Relaxed crystal structures

Rb2Ca(CO3)2 (R-3m), relaxed in r2SCAN+rVV10:
{"group": "R-3m", "cell": {"a": 5.491, "c": 18.016}, "sites": [["Rb", "6c", 0, 0, 0.211], ["Ca", "3a", 0, 0, 0], ["C", "6c", 0, 0, 0.4082], ["O", "18h", 0.1356, 0.8644, 0.5914]]}
